Relaxed surfaces of Th4C2NiB (Amm2)

Miller indices refer to the conventional cell with roughly a = 3.7 Å, b = 3.9 Å, c = 21.8 Å. A slab's termination, or an adsorbate's site, needn't be the most stable one. Unless it was free, the lattice is the bulk crystal's, which may come from another functional.

A (001) slab (1 B, 2 C, 1 Ni and 4 Th atoms), relaxed in r2SCAN with the first 4 atoms held:
8
Lattice="3.8059 0 0 0 3.8372 0 0 0 23.8496" pbc="T T F"
Th 0 0 10.333
C 1.903 1.919 10.317
Th 1.903 1.919 12.911
Ni 0 0 13.963
Th 1.903 1.919 7.828
C 0 0 7.966
B 1.903 0 15.003
Th 0 1.919 15.942

A (001) slab (1 B, 2 C, 1 Ni and 4 Th atoms), relaxed in r2SCAN with the first 4 atoms held:
8
Lattice="3.8059 0 0 0 3.8372 0 0 0 23.8106" pbc="T T F"
B 1.903 1.919 9.914
Th 0 0 10.939
C 0 0 13.515
Th 1.903 1.919 13.478
Th 1.903 0 7.949
Ni 0 1.919 8.834
C 1.903 1.919 15.842
Th 0 0 15.984
